Relaxed structures from a DFT study of amorphous Pd80Si20

They can include metastable forms and reference structures, such as a clean host or a free molecule. Learned potentials proposed many of the starting structures, and made any amorphous part.

A host's cell (Pd80Si20), relaxed in r2SCAN with forces of up to 0.14 eV/Å left:
100
Lattice="11.282 0.0708 -0.0939 0.0729 11.5039 -0.1006 -0.0961 -0.1027 11.3767" pbc="T T T"
Pd 8.121 10.881 -0.131
Pd 6.291 1.571 0.197
Pd 0.954 1.806 0.251
Pd 4.853 5.234 0.358
Pd 2.528 6.882 0.485
Si 8.934 4.637 0.682
Pd 7.339 6.484 0.817
Pd 3.172 9.583 0.786
Pd 3.716 0.839 0.94
Pd 10.082 6.674 0.991
Pd 8.927 2.21 1.069
Pd 10.473 11.325 1.064
Si 1.632 11.381 1.3
Si 4.705 3.061 1.39
Pd 2.518 4.042 1.423
Pd 5.852 8.756 1.362
Si 6.265 11.056 1.416
Pd 11.055 3.94 1.523
Pd 0.554 8.823 1.518
Pd 8.64 8.897 1.814
Pd 6.872 4.023 2.007
Pd 4.447 6.684 2.537
Pd 1.016 6.209 2.642
Pd 8.173 0.227 2.74
Si 2.607 8.086 2.705
Pd 5.711 1.544 2.892
Pd 4.616 10.65 3.049
Si 10.287 7.635 3.13
Pd 9.143 5.228 3.224
Pd 0.345 1.184 3.261
Pd 2.957 1.905 3.307
Si 9.97 2.889 3.372
Pd 7.002 7 3.4
Pd 2.024 10.451 3.404
Pd 4.566 4.155 3.614
Pd 10.383 10.171 3.55
Pd 7.03 9.73 3.918
Pd 1.039 3.87 4.056
Pd 7.775 2.703 4.154
Pd 0.957 8.252 4.501
Pd 3.999 8.546 4.583
Pd 2.697 5.998 4.79
Si 5.135 6.375 4.845
Si 7.074 0.446 4.923
Pd 8.993 8.102 5.019
Pd 9.661 0.944 5.138
Pd 10.972 6.134 5.182
Si 2.959 3.127 5.343
Pd 7.166 5.024 5.319
Si 0.642 11.28 5.255
Pd 5.241 2.022 5.545
Pd 2.85 0.435 5.615
Pd 9.83 3.78 5.648
Pd 5.28 10.702 5.797
Pd 6.447 7.996 5.924
Pd 0.807 2.146 6.127
Pd 4.605 4.568 6.33
Pd 10.525 9.948 6.302
Si 8.803 6.191 6.504
Pd 2.245 9.399 6.521
Pd 7.886 10.431 6.633
Si 1.454 7.077 6.691
Pd 7.644 1.724 6.804
Pd 3.933 7.179 7.037
Pd 1.796 4.626 7.058
Pd 3.433 2.299 7.606
Si 3.647 10.982 7.661
Si 10.978 3.734 7.824
Pd 6.587 6.184 7.809
Pd 1.002 -0.059 7.907
Pd 10.132 1.607 7.904
Pd 8.518 4.159 7.94
Pd 10.737 6.051 7.937
Pd 8.723 8.115 7.901
Pd 5.434 9.235 8.101
Pd 6.003 3.229 8.223
Pd 0.261 8.559 8.412
Pd 5.498 0.628 8.489
Pd 9.663 10.648 8.842
Pd 4.295 5.131 8.941
Pd 2.125 6.665 9.035
Si 7.254 10.516 8.957
Pd 2.85 9.313 9.213
Pd 1.431 2.939 9.311
Pd 7.95 1.411 9.515
Pd 2.88 0.498 9.759
Pd 8.782 6.073 9.907
Si 6.277 6.064 10.069
Pd 9.993 3.281 10.181
Pd 7.156 8.364 10.209
Pd 4.546 7.6 10.347
Pd 4.082 2.797 10.377
Si 10.122 0.902 10.485
Si 2.579 4.669 10.528
Pd 0.774 10.455 10.522
Pd 7.127 3.884 10.567
Si 0.721 7.844 10.623
Pd 9.822 8.629 10.632
Pd 5.245 10.424 10.607
Pd 0.324 5.331 10.654

A host's cell (Pd80Si20), relaxed in r2SCAN with forces of up to 0.15 eV/Å left:
100
Lattice="11.2245 0.0656 -0.0374 0.0658 11.4512 -0.0796 -0.038 -0.0799 11.5131" pbc="T T T"
Pd 10.565 0.566 0.186
Pd 1.809 1.733 0.182
Si 10.051 4.857 0.379
Si 6.426 7.112 0.411
Pd 10.994 9.307 0.596
Pd 2.619 6.005 0.686
Si 5.546 2.125 0.788
Pd 8.462 10.522 0.81
Pd 3.674 3.438 0.93
Pd 2.882 8.887 1.103
Pd 3.901 0.335 1.403
Pd 9.371 2.817 1.359
Pd 0.855 3.974 1.374
Pd 8.463 7.814 1.448
Pd 5.81 9.293 1.383
Pd 11.069 6.695 1.493
Pd 6.349 4.189 1.654
Pd 7.212 1.24 2.13
Si 0.172 1.8 2.093
Pd 4.883 6.617 2.142
Pd 1.279 10.99 2.158
Pd 8.827 5.184 2.5
Pd 9.837 0.29 2.808
Pd 2.259 2.002 3.046
Pd 3.068 4.723 3.24
Pd 2.006 7.231 3.184
Pd 10.646 9.15 3.245
Pd 4.912 2.531 3.3
Pd 7.897 9.842 3.369
Pd 4.081 8.922 3.477
Si 3.159 11.117 3.513
Si 9.615 7.082 3.574
Pd 5.551 11.278 3.73
Si 5.518 4.931 3.837
Pd 0.172 5.078 3.852
Pd 7.046 6.944 3.886
Pd 10.1 2.789 4.059
Pd 7.394 3.553 4.107
Si 6.093 9.033 4.608
Pd 8.111 0.886 4.711
Pd 1.772 9.678 4.746
Si 9.832 10.667 4.975
Pd 0.407 0.621 5.091
Pd 4.368 6.723 5.068
Si 2.106 5.753 5.205
Pd 0.27 7.402 5.19
Pd 1.586 3.248 5.325
Pd 3.408 1.105 5.376
Pd 9.106 5.614 5.5
Pd 8.891 8.448 5.506
Pd 4.142 4.038 5.645
Pd 5.9 1.889 5.816
Si 10.716 4.013 6.033
Pd 4.124 9.585 6.182
Pd 6.754 10.654 6.219
Pd 6.587 5.124 6.381
Pd 8.54 2.93 6.521
Pd 6.37 7.874 6.666
Pd 11.166 9.759 6.733
Pd 2.356 7.495 6.863
Pd 9.087 0.242 7.189
Si 4.573 0.204 7.306
Pd 1.963 0.065 7.388
Pd 0.011 2.152 7.543
Pd 1.307 4.971 7.454
Si 5.451 3.304 7.614
Si 8.33 6.676 7.608
Pd 10.617 7.147 7.583
Pd 3.055 2.625 7.749
Si 4.468 7.689 8.081
Pd 8.503 9.17 8.137
Pd 9.83 4.662 8.216
Pd 4.228 5.247 8.187
Pd 6.509 1.23 8.398
Pd 5.652 9.928 8.664
Si 8.975 2.164 8.761
Pd 2.955 9.394 8.759
Pd 7.283 3.999 8.858
Pd 11.119 11.423 8.999
Pd 6.511 6.637 9.114
Si 1.526 1.617 9.363
Pd 0.382 8.653 9.434
Pd 2.429 6.697 9.459
Pd 3.711 0.526 9.566
Pd 8.407 0.084 9.885
Pd 4.875 2.861 9.989
Pd 9.202 7.116 9.973
Pd 2.249 3.882 10.068
Pd 10.637 2.873 10.273
Pd 0.173 5.596 10.299
Si 9.534 9.512 10.278
Pd 4.529 7.922 10.601
Pd 7.193 8.881 10.585
Pd 1.774 10.547 10.882
Pd 7.517 2.407 10.995
Pd 4.983 5.293 11.012
Si 4.143 10.15 11.024
Pd 6.019 0.025 11.172
Pd 7.81 5.21 11.295
Si 1.264 7.597 11.346

A host's cell (Pd80Si20), relaxed in r2SCAN with forces of up to 0.15 eV/Å left:
100
Lattice="11.2202 -0.0271 -0.0325 -0.0294 11.6927 -0.1431 -0.0322 -0.1405 11.2496" pbc="T T T"
Pd 5.031 7.345 -0.043
Pd 0.84 8.543 0.01
Pd 10.999 11.045 -0.034
Pd 3.943 0.236 0.242
Pd 6.725 1.058 0.201
Pd 2.498 3.251 0.236
Si 6.771 3.44 0.288
Pd 7.152 5.799 0.52
Pd 4.725 4.661 0.641
Pd 2.552 6.242 0.587
Si 2.03 10.642 0.576
Pd 5.582 9.84 0.806
Si 11.026 2.466 0.929
Pd 0.457 4.71 1.312
Pd 9.624 6.454 1.397
Pd 3.186 8.749 1.61
Pd 9.932 9.256 1.627
Pd 1.59 1.196 1.833
Pd 7.426 8.067 1.859
Pd 4.52 2.201 1.98
Si 5.696 0.117 2.153
Pd 10.048 0.754 2.258
Pd 9.391 3.57 2.514
Pd 0.828 7.349 2.528
Pd 6.413 4.1 2.571
Pd 7.766 10.679 2.554
Pd 4.936 6.623 2.654
Pd 3.035 4.428 2.848
Pd 1.112 10.167 2.751
Pd 7.475 1.668 2.931
Pd 3.463 11.452 3.055
Si 10.622 5.548 3.327
Pd 5.286 9.307 3.406
Pd 0.651 3.412 3.738
Pd 8.169 5.653 3.736
Si 2.909 2.092 3.795
Pd 9.587 7.855 3.894
Si 6.762 7.571 4.058
Pd 10.146 10.557 4.13
Pd 2.824 8.288 4.346
Pd 5.863 0.124 4.54
Si 3.523 6.004 4.465
Pd 0.975 0.902 4.615
Pd 5.171 2.753 4.633
Si 7.616 3.456 4.65
Si 0.465 8.518 4.698
Si 8.244 0.099 4.798
Pd 9.624 2.014 4.844
Pd 1.197 5.99 4.934
Pd 5.725 5.38 5.085
Pd 7.575 9.601 5.247
Si 3.997 10.256 5.277
Pd 10.049 4.707 5.562
Pd 2.684 3.59 5.706
Pd 1.495 10.352 5.777
Pd 3.554 0.856 5.933
Pd 5.221 8.086 5.881
Si 0.42 2.967 6.144
Pd 7.785 7.005 6.159
Pd 7.273 1.668 6.392
Pd 10.012 8.882 6.374
Pd 9.716 11.575 6.624
Pd 3.466 6.039 6.833
Pd 7.736 4.36 6.907
Pd 1.206 7.796 6.935
Pd 5.742 10.863 6.896
Pd 5.12 3.361 7.299
Pd 1.076 1.054 7.405
Si 5.839 5.833 7.402
Pd 3.418 9.406 7.442
Pd 0.834 4.888 7.63
Pd 9.825 2.503 7.698
Pd 9.86 6.573 7.787
Pd 7.523 8.946 8.031
Si 5.741 1.242 8.274
Pd 2.672 2.966 8.443
Pd 3.636 0.271 8.636
Pd 5.129 7.76 8.592
Pd 7.855 0.201 8.753
Pd 1.221 10.174 8.774
Si 9.384 4.536 8.873
Pd 9.785 9.935 8.864
Si 10.7 0.433 9.027
Si 0.067 8.069 9.012
Pd 7.42 6.125 9.113
Pd 7.37 2.936 9.249
Pd 2.342 7.048 9.245
Pd 4.46 5.14 9.333
Pd 5.686 10.461 9.507
Si 2.098 4.766 9.842
Pd 0.148 3.159 9.891
Pd 4.804 2.416 10.138
Pd 1.558 0.878 10.225
Pd 11.121 5.859 10.183
Pd 3.357 9.336 10.245
Si 6.851 8.405 10.279
Pd 9.178 7.812 10.469
Pd 9.352 1.306 10.765
Pd 8.125 10.304 11.05
Pd 9.082 4.004 11.151

A host's cell (Pd80Si20), relaxed in r2SCAN with forces of up to 0.20 eV/Å left:
100
Lattice="11.4654 -0.0358 0.0859 -0.0312 11.123 0.0344 0.0865 0.0258 11.59" pbc="T T T"
Si 8.268 2.077 0.1
Pd 10.746 2.373 0.144
Pd 1.799 4.646 0.127
Pd 4.581 9.157 0.31
Pd 2.729 7.145 0.442
Pd 10.715 8.763 0.412
Pd 6.376 0.221 0.556
Si 0.492 6.708 0.551
Pd 9.271 11.072 0.585
Pd 6.291 3.187 0.775
Pd 4.62 5.314 0.847
Si 4.496 1.643 0.939
Pd 7.551 8.647 0.903
Si 0.258 0.318 1.108
Pd 7.282 5.886 1.177
Pd 1.817 2.204 1.347
Pd 1.681 9.605 1.349
Si 5.528 7.409 1.574
Pd 8.967 3.872 1.725
Pd 9.798 6.649 1.818
Pd 3.886 11.007 2.229
Pd 0.034 4.468 2.342
Pd 7.944 1.55 2.439
Si 8.005 10.33 2.446
Pd 4.161 3.19 2.614
Pd 10.698 1.724 2.798
Pd 2.672 5.42 2.753
Pd 3.544 8.054 2.843
Pd 0.795 7.416 2.898
Pd 10.602 9.952 2.898
Pd 5.948 9.27 3.13
Pd 1.478 0.277 3.376
Si 1.824 3.282 3.47
Pd 6.588 3.529 3.547
Pd 8.525 8.33 3.638
Pd 8.143 5.648 3.746
Pd 5.452 6.226 3.68
Pd 5.77 0.867 3.994
Si 10.456 5.872 4.052
Si 1.289 9.326 4.466
Pd 8.549 0.023 4.556
Pd 9.237 3.228 4.641
Pd 3.749 10.048 4.678
Pd 3.244 1.819 4.763
Pd 1.013 4.999 4.954
Pd 0.507 2.164 5.117
Pd 3.816 4.565 5.24
Si 4.913 8.037 5.21
Pd 10.794 7.982 5.229
Si 5.335 2.738 5.434
Pd 2.517 7.426 5.352
Pd 10.886 10.681 5.591
Pd 7.132 7.279 5.829
Si 8.738 9.101 5.857
Pd 6.411 9.966 5.932
Pd 6.734 4.561 6.001
Pd 9.314 5.628 6.16
Pd 1.903 11.01 6.197
Pd 7.25 1.601 6.325
Si 9.749 1.753 6.366
Pd 4.661 0.898 6.971
Pd 11.063 3.738 7.075
Si 2.461 5.409 7.055
Pd 0.234 6.529 7.079
Pd 4.718 6.484 7.053
Pd 2.38 2.95 7.215
Pd 4.016 9.323 7.258
Pd 9.008 10.757 7.588
Pd 9.204 7.925 7.83
Pd 11.494 1.152 7.907
Pd 8.469 3.32 7.858
Pd 0.222 9.407 7.938
Pd 5.053 3.676 8.033
Si 6.706 11.094 8.106
Pd 2.34 7.531 8.204
Pd 6.413 8.518 8.307
Pd 7.115 5.788 8.438
Pd 2.392 0.017 8.649
Pd 9.859 5.41 8.815
Si 3.739 1.845 8.923
Pd 1.258 4.919 9.043
Si 10.855 3.264 9.403
Si 4.288 8.227 9.482
Pd 9.329 1.418 9.641
Pd 4.97 10.64 9.605
Pd 6.556 1.866 9.672
Pd 3.808 5.78 9.676
Si 10.029 9.246 9.728
Pd 0.112 7.349 9.796
Pd 1.521 2.358 9.959
Pd 7.833 10.057 10.049
Si 5.88 4.698 10.196
Pd 2.238 9.088 10.346
Pd 0.133 10.994 10.36
Pd 8.15 4.211 10.534
Pd 8.848 7.248 10.538
Pd 6.066 7.113 10.648
Pd 4.059 3.169 10.776
Pd 3.074 0.446 11.233
Pd 10.659 5.054 11.308
